Relaxed structures: InP/Hg0.0625Mg0.9375S0.6875Te0.3125 on InP(110)

Each layer is strained to the substrate's lattice, and an alloy is one quasirandom cell.

Bulk Hg0.0625Mg0.9375S0.6875Te0.3125, strained in its (110) plane (1 Hg, 15 Mg, 11 S and 5 Te atoms), relaxed in r2SCAN+rVV10:
32
Lattice="8.3226 0 0 0 11.77 0 0 0 8.3793" pbc="T T T"
Te 2.13 4.403 1.019
Te 6.192 4.415 1
Mg 4.151 6.254 1.025
Hg 0.017 11.612 0.984
Mg 4.147 11.747 1.037
S 2.223 10.234 1.061
S 6.108 10.231 1.052
Mg 0.005 6.086 1.265
Mg 6.011 2.768 3.137
S 4.108 1.283 3.151
S 4.135 7.493 3.178
S 0.033 7.553 3.213
Mg 2.116 8.929 3.156
Mg 6.216 8.875 3.16
Te 0.035 1.385 3.26
Mg 2.312 2.94 3.307
Mg 0.176 5.905 5.07
Mg 3.991 6.083 5.242
S 2.157 10.293 5.225
S 6.169 10.288 5.213
Mg 4.163 11.718 5.217
S 2.143 4.419 5.254
Te 6.187 4.436 5.259
Mg 0.001 11.464 5.408
S 0.038 1.328 7.225
Mg 2.081 2.776 7.158
S 4.124 1.306 7.294
Mg 6.243 2.603 7.304
Te 0.016 7.505 7.304
S 4.133 7.494 7.277
Mg 2.26 9.036 7.321
Mg 6.052 8.995 7.294

A superlattice of the two layers (2 Hg, 32 In, 30 Mg, 32 P, 22 S and 10 Te atoms), relaxed in r2SCAN:
128
Lattice="8.3226 0 0 0 11.77 0 0 0 33.4039" pbc="T T T"
P 2.092 4.348 0.914
P 6.22 10.342 0.919
P 6.228 4.346 0.969
In 4.158 5.81 1.046
P 2.1 10.34 0.966
In 4.153 0.019 1.108
In 0.001 5.755 1.139
In 0.005 11.743 1.103
P 4.165 7.396 3.04
In 2.082 8.873 3.045
In 6.239 8.89 3.02
P 4.165 1.545 3.122
P 8.319 1.541 3.093
In 2.086 3.009 3.071
In 6.236 3.023 3.119
P 8.318 7.397 3.085
P 6.244 10.33 5.141
In 0.001 0.039 5.155
In 4.16 0.029 5.175
P 2.077 4.477 5.16
P 6.245 4.485 5.194
In 0.001 5.961 5.195
In 4.16 5.95 5.156
P 2.079 10.328 5.151
P 0.002 1.516 7.231
In 2.083 2.993 7.236
In 6.24 2.987 7.25
P 4.161 7.418 7.244
In 6.241 8.889 7.248
P 4.16 1.511 7.254
P 0.002 7.423 7.277
In 2.083 8.89 7.254
In 0.001 0.051 9.314
P 2.083 4.474 9.315
P 6.242 4.478 9.314
In 4.161 5.948 9.33
P 2.083 10.348 9.345
P 6.241 10.347 9.345
In 4.161 0.056 9.353
In 0.002 5.945 9.354
P 4.162 1.544 11.427
P 0.002 1.55 11.371
In 2.085 3.023 11.405
In 6.24 3.019 11.389
P 4.162 7.389 11.435
In 2.084 8.863 11.424
In 6.241 8.864 11.43
P 0.002 7.39 11.456
In 0.003 0.04 13.413
In 4.163 0.075 13.513
P 2.085 4.475 13.511
P 6.241 4.481 13.476
P 2.09 10.371 13.482
P 6.237 10.371 13.494
In 0.001 5.962 13.588
In 4.163 5.962 13.565
In 6.189 2.873 15.427
P 8.321 1.488 15.483
In 2.135 2.865 15.474
In 2.097 8.863 15.523
P 4.165 7.429 15.644
P 0.001 7.463 15.647
In 6.229 8.875 15.55
P 4.168 1.376 15.693
Hg 0.01 0.003 17.442
Te 6.233 4.458 17.741
S 2.149 10.177 17.733
Mg 4.152 11.622 17.75
Te 2.094 4.445 17.822
Mg 0.01 6.223 17.799
Mg 4.154 6.249 17.847
S 6.174 10.175 17.781
S 4.114 1.212 19.844
Mg 6.051 2.649 19.785
Te 0.055 1.265 19.94
S 0.026 7.509 19.872
Mg 6.232 8.841 19.895
Mg 2.082 8.896 19.853
Mg 2.297 2.837 20.03
S 4.127 7.495 19.961
Mg 0.174 5.82 21.683
S 2.151 4.365 21.941
Te 6.18 4.363 21.888
S 2.156 10.249 21.929
S 6.169 10.252 21.937
Mg 4.16 11.669 21.921
Mg 3.999 6.027 21.97
Mg 0.004 11.414 22.127
Mg 2.085 2.735 23.841
S 0.038 1.299 23.923
Te 0.013 7.441 23.918
S 4.123 1.273 23.982
Mg 6.242 2.563 23.965
S 4.139 7.437 23.993
Mg 6.052 8.938 23.997
Mg 2.261 8.966 24.004
Te 2.12 4.35 26.089
Te 6.188 4.359 26.058
Mg 4.144 6.193 26.102
S 2.214 10.195 26.105
S 6.105 10.201 26.107
Hg 0.014 11.592 26.064
Mg 4.137 11.706 26.093
Mg 8.32 6.043 26.255
S 4.113 1.228 28.207
Mg 6.018 2.706 28.194
S 0.021 7.512 28.205
S 4.131 7.471 28.225
Mg 2.098 8.889 28.189
Mg 6.215 8.851 28.2
Te 0.037 1.326 28.368
Mg 2.315 2.869 28.364
Mg 0.177 5.813 29.991
Mg 4 6.02 30.237
S 2.149 4.383 30.275
Te 6.19 4.386 30.309
S 2.147 10.241 30.27
S 6.173 10.242 30.256
Mg 4.159 11.676 30.28
Mg 8.322 11.438 30.546
Te 0.02 7.386 32.248
S 0.033 1.381 32.343
S 4.123 1.394 32.283
Mg 2.08 2.867 32.273
S 4.134 7.343 32.321
Mg 2.276 8.922 32.324
Mg 6.04 8.877 32.283
Mg 6.24 2.694 32.472
